Relaxed surfaces of CdGa4As4Se (R3m)

Miller indices refer to the conventional cell with roughly a = 4.1 Å, c = 50.9 Å. A slab's termination, or an adsorbate's site, needn't be the most stable one. Unless it was free, the lattice is the bulk crystal's, which may come from another functional.

A (11-20) slab (24 As, 6 Cd, 24 Ga and 6 Se atoms), relaxed in r2SCAN:
60
Lattice="7.0014 0 0 2.3338 16.8173 0 0 0 24.4857" pbc="T T F"
Se 4.665 15.503 6.732
As 7.041 2.739 6.965
As 4.709 5.922 7.025
As 2.4 9.172 7.025
As 7.094 12.414 6.982
Cd 0.241 0.212 7.414
Ga 4.958 13.324 7.635
Ga 4.901 3.589 7.697
Ga 2.588 6.848 7.725
Ga 7.274 10.095 7.709
Cd 5.742 16.704 8.879
Ga 1.045 3.327 9.13
Ga 8.094 13.148 9.111
Se 8.132 15.59 9.106
As 3.373 2.483 9.222
Ga 5.739 6.602 9.161
Ga 3.425 9.888 9.152
As 1.068 5.8 9.28
As 5.751 9.073 9.278
As 3.434 12.368 9.257
Se 4.635 15.599 11.106
As 6.911 2.529 11.195
As 4.585 5.793 11.202
As 2.282 9.098 11.214
As 6.967 12.393 11.196
Ga 4.566 3.301 11.266
Ga 2.257 6.611 11.29
Ga 6.952 9.911 11.279
Ga 4.625 13.169 11.275
Cd 9.229 16.747 11.262
Ga 1.066 3.301 13.22
Ga 5.758 6.611 13.196
Ga 3.451 9.911 13.206
Ga 8.125 13.169 13.211
Cd 5.729 16.747 13.224
As 3.411 2.529 13.29
As 1.084 5.793 13.283
As 5.782 9.098 13.272
As 3.466 12.393 13.289
Se 8.136 15.599 13.38
As 4.568 5.8 15.206
As 2.25 9.073 15.207
As 6.934 12.368 15.229
As 6.874 2.483 15.264
Ga 2.239 6.602 15.325
Ga 6.926 9.888 15.333
Ga 4.546 3.327 15.355
Ga 4.594 13.148 15.375
Se 4.631 15.59 15.379
Cd 9.243 16.704 15.607
Ga 1.4 3.589 16.789
Ga 6.088 6.848 16.761
Ga 3.773 10.095 16.776
Ga 8.458 13.324 16.851
Cd 3.741 0.212 17.071
As 3.54 2.739 17.52
As 1.208 5.922 17.46
As 5.9 9.172 17.461
As 3.594 12.414 17.503
Se 8.166 15.503 17.753

A (0 1 -1 20) slab (24 As, 6 Cd, 24 Ga and 6 Se atoms), relaxed in r2SCAN with the first 20 atoms held:
60
Lattice="4.0423 0 0 0 28.7661 0 0 0 24.9828" pbc="T T F"
Se 0 13.272 11.283
As 0 7.611 11.41
Ga 2.021 9.013 11.361
As 0 1.915 11.49
Ga 2.021 3.328 11.454
Ga 2.021 26.398 11.535
Cd 2.021 14.94 11.601
Ga 2.021 20.704 11.617
As 0 24.987 11.573
As 0 19.292 11.653
Se 2.021 10.432 13.33
Ga 0 6.173 13.408
Ga 0 0.487 13.501
As 2.021 4.77 13.457
As 2.021 27.841 13.537
Cd 0 12.1 13.648
As 2.021 22.147 13.619
Ga 0 23.558 13.582
As 2.021 16.452 13.7
Ga 0 17.864 13.664
Se 0 19.097 6.87
As 0 7.402 7.203
As 0 13.215 7.19
As 0 1.72 7.282
As 0 24.767 7.379
Cd 2.021 20.48 7.671
Ga 2.021 8.591 7.844
Ga 2.021 2.894 7.922
Ga 2.021 14.379 7.897
Ga 2.021 25.943 7.997
Ga 0 11.891 9.25
Se 2.021 16.287 9.28
Cd 0 18.097 9.29
Ga 0 0.482 9.438
Ga 0 6.188 9.358
As 2.021 10.472 9.377
As 2.021 4.778 9.461
As 2.021 27.841 9.526
As 2.021 22.154 9.629
Ga 0 23.542 9.556
Se 0 7.587 15.417
As 0 1.927 15.478
Ga 2.021 3.295 15.484
As 0 19.37 15.639
As 0 25.056 15.566
Ga 2.021 26.461 15.615
As 0 13.681 15.706
Ga 2.021 20.788 15.697
Cd 2.021 9.349 15.789
Ga 2.021 15.105 15.776
Ga 0 0.115 17.104
Cd 0 5.716 17.141
Ga 0 17.539 17.224
Ga 0 23.225 17.159
Ga 0 11.833 17.255
Se 2.021 4.266 17.753
As 2.021 22.063 17.832
As 2.021 27.731 17.765
As 2.021 16.368 17.906
As 2.021 10.693 17.999

A (11-23) slab (24 As, 6 Cd, 24 Ga and 6 Se atoms), relaxed in r2SCAN with the first 24 atoms held:
60
Lattice="7.0014 0 0 -1.1669 16.9384 0 0 0 26.1257" pbc="T T F"
As 3.501 1.861 10.814
Ga 1.167 2.652 10.909
As 1.167 5.102 11.203
Ga 5.835 5.891 11.298
As 5.835 8.34 11.593
Ga 3.501 9.132 11.688
As 3.501 11.582 11.982
Ga 1.167 12.357 12.075
Se 1.167 14.766 12.365
Cd 5.835 15.99 12.512
As 0 1.62 12.821
Ga 4.668 2.411 12.916
As 4.668 4.861 13.21
Ga 2.334 5.65 13.305
As 2.334 8.099 13.599
Ga 0 8.89 13.694
As 0 11.341 13.989
Ga 4.668 12.115 14.082
Se 4.668 14.525 14.372
Cd 2.334 15.749 14.519
As 3.501 1.378 14.827
Ga 1.167 2.17 14.922
As 1.167 4.62 15.217
Ga 5.835 5.408 15.312
As 1.204 5.406 7.107
As 5.954 8.954 7.443
Ga 6.298 6.563 7.787
As 3.647 12.144 7.8
Se 1.262 15.268 7.976
Ga 3.819 9.747 8.231
Ga 1.521 12.983 8.543
As 0.257 2.301 8.62
Cd -0.872 16.655 8.789
Ga 2.221 6.052 9.149
As 4.629 5.38 9.188
Ga 5.108 3.009 9.37
As 2.299 8.513 9.639
Ga -0.011 9.373 9.629
As -0.03 11.831 10.009
Ga 4.624 12.613 10.006
Se 4.669 15.04 10.302
Cd 2.283 16.202 10.284
As 5.796 7.859 15.577
Ga 3.457 8.644 15.731
As 3.469 11.122 15.988
Ga 1.115 11.859 16.145
Se 1.192 14.309 16.493
As 6.81 1.028 16.713
Cd 5.745 15.287 16.67
Ga 4.51 2.17 16.939
Ga 2.677 5.504 16.894
Ga 0.32 8.687 17.242
As 4.825 4.536 17.419
Ga 5.007 11.846 17.696
As 2.463 7.738 17.808
Ga 1.591 1.128 18.198
As 0.158 10.916 18.219
Cd 2.707 15.453 18.303
Se 4.8 13.958 18.817
As 3.705 1.016 19.077

A (11-26) slab (24 As, 6 Cd, 24 Ga and 6 Se atoms), relaxed in r2SCAN with the first 24 atoms held:
60
Lattice="7.0014 0 0 2.3338 17.2963 0 0 0 26.7964" pbc="T T F"
As 7.001 11.106 11.12
Ga 4.668 11.865 11.303
As 1.167 4.288 11.56
Ga 5.835 5.06 11.746
Se 4.668 14.224 11.87
Cd 2.334 15.423 12.158
As 5.835 7.459 12.322
Ga 3.501 8.234 12.509
As 7.001 0.641 12.762
Ga 4.668 1.416 12.949
As 3.501 10.634 13.085
Ga 8.168 11.392 13.268
As 4.668 3.815 13.525
Ga 2.334 4.588 13.711
Se 8.168 13.752 13.835
Cd 5.835 14.951 14.123
As 2.334 6.987 14.288
Ga 7.001 7.762 14.474
As 3.501 0.169 14.728
Ga 1.167 0.944 14.914
As 7.001 10.162 15.051
Ga 4.668 10.92 15.233
As 1.167 3.343 15.49
Ga 5.835 4.116 15.676
As 6.759 11.31 7.302
Se 4.81 15.096 7.52
Ga 4.933 12.775 7.896
As 6.095 8.989 8.09
Cd 2.68 16.44 8.5
As 7.167 1.714 8.65
Ga 3.909 9.284 9.021
As 3.315 11.611 9.216
Ga 7.957 12.276 9.251
As 4.914 4.821 9.427
Ga 5.024 2.373 9.536
Se 8.17 14.66 9.747
Cd 5.793 15.804 9.97
Ga 2.768 5.474 10.217
As 2.35 7.903 10.288
Ga 6.94 8.75 10.467
As 3.463 1.013 10.784
Ga 1.135 1.866 10.918
Se 4.682 13.284 15.849
As 5.76 6.56 16.193
Cd 2.282 14.326 16.27
Ga 3.396 7.409 16.498
As 2.299 16.921 16.649
Ga 1.561 10.77 16.827
Ga 4.634 0.41 16.937
As 3.693 9.766 17.179
As 4.663 2.83 17.402
Ga 2.405 3.764 17.704
Cd 6.11 14.265 17.844
Ga 7.179 5.896 18.064
Se 8.242 12.712 18.143
Ga 1.51 0.318 18.392
As 2.517 6.151 18.398
Ga 6.479 3.617 18.792
As 5.969 16.6 18.888
As 1.389 2.424 19.568
